Relaxed surfaces of RuO2 (Pbcn)

Miller indices refer to the conventional cell with roughly a = 4.5 Å, b = 5.5 Å, c = 5.0 Å. A slab's termination, or an adsorbate's site, needn't be the most stable one. Unless it was free, the lattice is the bulk crystal's, which may come from another functional.

A (201) slab (48 O and 24 Ru atoms), relaxed in r2SCAN:
72
Lattice="5.5747 0 0 0 11.1236 0 0 0 26.6573" pbc="T T F"
O 2.488 1.366 7.197
O 5.508 6.689 7.262
O 0.823 10.098 7.815
Ru 3.431 2.788 8.017
Ru 0.691 8.297 8.028
O 3.397 10.125 8.311
O 2.093 3.874 8.446
O 4.935 3.953 8.462
Ru 2.029 0.271 8.674
Ru 4.86 5.966 8.873
O 2.173 7.797 9.116
O 4.896 7.917 9.282
O 0.619 1.534 9.4
O 3.429 1.48 9.448
Ru 0.799 3.501 9.774
Ru 3.539 9.125 9.881
O 0.696 5.509 10.036
O 3.458 5.546 10.155
O 2.046 10.266 10.387
O 4.888 10.321 10.583
Ru 4.78 1.182 10.801
Ru 2.001 6.747 10.841
O 4.903 3.147 11.072
O 2.128 3.164 11.19
O 3.417 7.924 11.506
O 0.656 7.968 11.564
Ru 3.585 4.369 11.807
Ru 0.789 9.935 11.847
O 0.642 0.801 12.091
O 3.443 0.833 12.218
O 2.138 5.566 12.432
O 4.919 5.62 12.517
Ru 1.977 2.026 12.816
Ru 4.772 7.583 12.852
O 4.932 9.549 13.146
O 2.142 9.61 13.221
O 3.429 3.218 13.435
O 0.64 3.279 13.51
Ru 0.799 5.244 13.804
Ru 3.594 10.801 13.84
O 0.651 7.208 14.139
O 3.433 7.262 14.224
O 2.129 0.87 14.438
O 4.929 0.902 14.565
Ru 4.782 2.892 14.809
Ru 1.986 8.458 14.849
O 2.154 4.904 15.15
O 4.915 4.859 15.092
O 3.443 9.664 15.466
O 0.668 9.681 15.584
Ru 3.57 6.081 15.815
Ru 0.791 0.522 15.855
O 0.682 2.506 16.073
O 3.525 2.562 16.269
O 2.113 7.282 16.501
O 4.875 7.318 16.62
Ru 2.031 3.702 16.775
Ru 4.771 9.326 16.882
O 2.143 0.224 17.208
O 4.952 0.169 17.255
O 0.675 4.91 17.374
O 3.398 5.03 17.54
Ru 0.711 6.862 17.783
Ru 3.544 1.435 17.982
O 0.635 8.874 18.194
O 3.477 8.954 18.209
O 2.173 2.702 18.345
Ru 4.879 4.532 18.628
Ru 2.139 10.041 18.639
O 4.749 2.729 18.839
O 0.064 6.138 19.395
O 3.088 0.338 19.457

A (211) slab (48 O and 24 Ru atoms), relaxed in r2SCAN:
72
Lattice="7.5685 0 0 -0.6438 8.7054 0 0 0 25.5024" pbc="T T F"
O 5.928 0.101 7.066
O 5.387 3.781 7.425
Ru 5.957 1.902 7.557
O 2.905 7.629 7.786
O 0.252 6.755 7.909
Ru 6.701 5.332 8.014
O 2.86 2.869 8.062
Ru 3.761 4.501 8.304
O 5.004 6.144 8.272
O -0.084 2.047 8.433
Ru 4.566 8.003 8.66
O 4.723 1.17 8.876
O 2.161 5.314 9.072
Ru 1.678 7.26 9.126
O 1.904 0.459 9.359
O 7.058 4.434 9.612
Ru 3.152 1.968 9.699
O 6.162 8.28 9.816
O 4.26 3.656 9.945
Ru 0.266 1.273 10.151
O 3.345 7.455 10.203
O 1.53 2.786 10.477
Ru 1.147 4.682 10.701
O 0.644 6.596 10.717
O 6.277 2.079 10.99
Ru 5.794 4.006 11.1
O 5.389 5.927 11.254
O 3.583 1.212 11.482
Ru 6.654 7.438 11.569
O 0.781 0.395 11.846
O 2.701 5.026 11.812
Ru 3.733 6.727 11.977
O -0.132 4.206 12.184
O 5.002 8.24 12.288
Ru 5.232 1.43 12.546
O 4.743 3.341 12.669
O 2.182 7.537 12.833
Ru 2.337 0.743 12.957
O 1.924 2.638 13.214
O 7.057 6.672 13.318
Ru 3.192 4.152 13.525
O 6.788 1.778 13.658
O 4.224 5.852 13.69
Ru 0.272 3.441 13.933
O 3.986 0.961 14.021
O 1.537 4.952 14.248
Ru 1.131 6.872 14.402
O 1.292 0.094 14.513
O 6.281 4.283 14.785
Ru 5.779 6.196 14.801
O 5.395 8.092 15.026
O 3.58 3.423 15.299
Ru 7.304 0.899 15.353
O 2.665 7.223 15.557
O 0.763 2.597 15.685
Ru 4.417 0.205 15.804
O -0.133 6.444 15.89
O 5.665 1.714 16.145
Ru 5.247 3.618 16.376
O 4.765 5.564 16.431
O 2.845 1.003 16.628
Ru 2.359 2.876 16.842
O 0.085 0.124 17.07
O 1.92 4.735 17.228
Ru 3.164 6.377 17.199
O 4.064 8.009 17.441
Ru 0.224 5.545 17.488
O 6.672 4.123 17.594
O 4.02 3.25 17.717
Ru 1.613 0.27 17.947
O 1.538 7.095 18.077
O 1.638 2.073 18.434
